Relaxed structures from a DFT study of CO2 adsorbed on 4H-SiC(0001), with one OH on each top Si atom

They can include metastable forms and reference structures, such as a clean host or a free molecule. Learned potentials proposed many of the starting structures, and made any amorphous part.

A slab (C49H24O14Si48), relaxed in r2SCAN+rVV10 with the first 36 atoms held:
135
Lattice="10.6518 0 0 -5.3259 9.2248 0 0 0 28" pbc="T T F"
H 0 0 5
H 5.326 0 5
H 2.663 1.538 5
H 7.989 1.538 5
H 0 3.075 5
H 5.326 3.075 5
H -2.663 4.613 5
H 2.663 4.613 5
H 0 6.15 5
H 5.326 6.15 5
H -2.663 7.688 5
H 2.663 7.688 5
C 0 0 6.098
C 5.326 0 6.098
C 2.663 1.537 6.098
C 7.989 1.537 6.098
C 0 3.075 6.098
C 5.326 3.075 6.098
C -2.663 4.612 6.098
C 2.663 4.612 6.098
C 0 6.15 6.098
C 5.326 6.15 6.098
C -2.663 7.687 6.098
C 2.663 7.687 6.098
Si 3.551 0 6.729
Si 8.877 0 6.729
Si 0.888 1.537 6.729
Si 6.213 1.537 6.729
Si -1.775 3.075 6.729
Si 3.551 3.075 6.729
Si 0.888 4.612 6.729
Si 6.213 4.612 6.729
Si -1.775 6.15 6.729
Si 3.551 6.15 6.729
Si -4.438 7.687 6.729
Si 0.888 7.687 6.729
C 3.551 0.002 8.617
C 8.877 0 8.617
C 0.888 1.536 8.617
C 6.214 1.536 8.616
C -1.775 3.076 8.617
C 3.55 3.076 8.617
C 0.888 4.611 8.617
C 6.214 4.611 8.616
C -1.775 6.151 8.617
C 3.55 6.151 8.617
C -4.438 7.686 8.616
C 0.888 7.686 8.617
Si 2.663 1.54 9.247
Si 7.989 1.539 9.246
Si 0.001 3.073 9.246
Si 5.326 3.073 9.245
Si -2.663 4.614 9.245
Si 2.663 4.614 9.247
Si 0.001 6.148 9.247
Si 5.326 6.149 9.245
Si -2.662 7.689 9.245
Si 2.663 7.688 9.247
Si -5.326 9.223 9.246
Si 0.001 9.223 9.246
C 2.663 1.542 11.13
C 7.99 1.541 11.129
C 0.001 3.07 11.13
C 5.326 3.07 11.127
C -2.663 4.617 11.127
C 2.663 4.617 11.132
C 0.001 6.145 11.13
C 5.326 6.146 11.127
C -2.662 7.692 11.128
C 2.662 7.691 11.132
C 0.001 9.221 11.13
C 5.326 9.22 11.129
Si 1.775 0.006 11.764
Si 7.102 0.006 11.765
Si 4.439 1.531 11.764
Si 9.765 1.531 11.764
Si 1.775 3.082 11.767
Si 7.102 3.081 11.761
Si -0.887 4.606 11.763
Si 4.441 4.606 11.761
Si -3.55 6.157 11.761
Si 1.775 6.155 11.769
Si -0.887 7.681 11.764
Si 4.438 7.681 11.765
C 4.448 4.596 13.648
C 1.781 0.017 13.655
C 7.108 0.017 13.658
C 4.444 1.521 13.657
C 9.771 1.521 13.656
C 1.781 3.092 13.662
C 7.107 3.091 13.652
C -0.883 4.595 13.653
C -3.545 6.168 13.65
C 1.779 6.165 13.667
C -0.882 7.671 13.654
C 4.443 7.67 13.656
Si 2.676 1.555 14.267
Si 8.002 1.558 14.264
Si 0.011 3.057 14.266
Si 5.34 3.056 14.262
Si -2.653 4.632 14.258
Si 2.683 4.631 14.264
Si 0.008 6.13 14.269
Si 5.34 6.13 14.262
Si -2.65 7.706 14.262
Si 2.675 7.707 14.27
Si -5.313 9.204 14.265
Si 0.013 9.205 14.265
O 2.78 1.622 15.916
O 8.11 1.639 15.913
O 0.094 2.977 15.92
O 5.454 2.982 15.91
O -2.547 4.709 15.904
O 2.849 4.69 15.904
O 0.06 6.051 15.921
O 5.447 6.053 15.91
O -2.547 7.778 15.911
O 2.778 7.785 15.918
O -5.211 9.128 15.914
O 0.117 9.126 15.914
H 1.978 1.969 16.335
H 7.316 2.015 16.326
H -0.718 2.604 16.303
H 4.65 2.644 16.332
H 7.306 5.063 16.327
H -0.784 5.732 16.284
H 4.653 5.671 16.318
H -3.348 8.133 16.325
H 1.982 8.157 16.328
H -0.684 8.765 16.325
H 4.645 8.755 16.324
H 2.077 4.979 16.409
O -0.901 4.498 18.538
C 0.257 4.508 18.491
O 1.418 4.521 18.466

A slab (C49H24O14Si48), relaxed in r2SCAN+rVV10 with the first 36 atoms held:
135
Lattice="10.6518 0 0 -5.3259 9.2248 0 0 0 28" pbc="T T F"
H 0 0 5
H 5.326 0 5
H 2.663 1.538 5
H 7.989 1.538 5
H 0 3.075 5
H 5.326 3.075 5
H -2.663 4.613 5
H 2.663 4.613 5
H 0 6.15 5
H 5.326 6.15 5
H -2.663 7.688 5
H 2.663 7.688 5
C 0 0 6.098
C 5.326 0 6.098
C 2.663 1.537 6.098
C 7.989 1.537 6.098
C 0 3.075 6.098
C 5.326 3.075 6.098
C -2.663 4.612 6.098
C 2.663 4.612 6.098
C 0 6.15 6.098
C 5.326 6.15 6.098
C -2.663 7.687 6.098
C 2.663 7.687 6.098
Si 3.551 0 6.729
Si 8.877 0 6.729
Si 0.888 1.537 6.729
Si 6.213 1.537 6.729
Si -1.775 3.075 6.729
Si 3.551 3.075 6.729
Si 0.888 4.612 6.729
Si 6.213 4.612 6.729
Si -1.775 6.15 6.729
Si 3.551 6.15 6.729
Si -4.438 7.687 6.729
Si 0.888 7.687 6.729
C 3.55 0 8.618
C 8.878 0.002 8.615
C 0.887 1.538 8.617
C 6.214 1.535 8.617
C -1.776 3.077 8.618
C 3.552 3.075 8.615
C 0.887 4.611 8.617
C 6.214 4.611 8.618
C -1.776 6.151 8.618
C 3.552 6.151 8.616
C -4.438 7.687 8.618
C 0.887 7.685 8.616
Si 0.001 0 9.246
Si 2.663 1.539 9.246
Si 7.989 1.539 9.246
Si -0.001 3.075 9.249
Si 5.327 3.072 9.245
Si -2.663 4.615 9.25
Si 2.664 4.613 9.242
Si -0.001 6.148 9.246
Si 5.327 6.148 9.245
Si -2.663 7.688 9.249
Si 2.663 7.69 9.242
Si -0.001 9.222 9.246
C 2.663 1.541 11.128
C 7.99 1.542 11.129
C -0.002 3.074 11.135
C 5.328 3.068 11.126
C -2.663 4.618 11.138
C 2.664 4.614 11.122
C 0 6.145 11.129
C 5.326 6.146 11.129
C -2.663 7.689 11.136
C 2.663 7.694 11.121
C -5.324 9.223 11.128
C -0.001 9.219 11.129
Si 1.776 0.006 11.766
Si 7.1 0.006 11.762
Si 4.438 1.53 11.763
Si 9.764 1.532 11.768
Si 1.775 3.081 11.762
Si 7.101 3.079 11.765
Si -0.886 4.611 11.775
Si 4.438 4.603 11.757
Si -3.554 6.156 11.772
Si 1.779 6.157 11.753
Si -0.885 7.679 11.77
Si 4.437 7.685 11.756
C 4.443 4.59 13.643
C 1.789 6.167 13.63
C 4.442 7.676 13.641
C 1.783 0.016 13.659
C 7.103 0.017 13.651
C 4.443 1.52 13.652
C 9.769 1.521 13.661
C 1.779 3.091 13.652
C 7.106 3.089 13.659
C -0.885 4.604 13.68
C -3.555 6.165 13.68
C -0.88 7.665 13.664
Si 2.673 4.633 14.248
Si 2.676 1.558 14.265
Si 8.001 1.551 14.27
Si 0.014 3.054 14.274
Si 5.333 3.053 14.269
Si -2.663 4.625 14.256
Si 0.036 6.134 14.284
Si 5.311 6.132 14.257
Si -2.648 7.708 14.268
Si 2.674 7.707 14.253
Si -5.313 9.203 14.267
Si 0.011 9.206 14.268
O 2.784 1.629 15.911
O 8.102 1.624 15.916
O 0.16 2.978 15.914
O 5.414 2.973 15.914
O 7.894 4.58 15.907
O 2.779 4.727 15.898
O 0.269 6.087 15.9
O 5.239 6.068 15.915
O -2.541 7.743 15.917
O 2.791 7.779 15.898
O -5.202 9.111 15.911
O 0.123 9.144 15.914
H 4.374 5.71 16.206
H 7.278 1.91 16.341
H 1.99 1.997 16.332
H 4.616 2.592 16.315
H 1.979 5.127 16.284
H 1.974 8.075 16.328
H -0.659 8.767 16.346
H 4.649 8.762 16.332
H -0.626 2.67 16.387
H -3.314 8.125 16.359
H -0.381 5.691 16.543
C -2.536 5.119 17.115
H 6.295 5.588 17.064
O -1.434 5.163 17.619
O 7.035 5.521 17.727
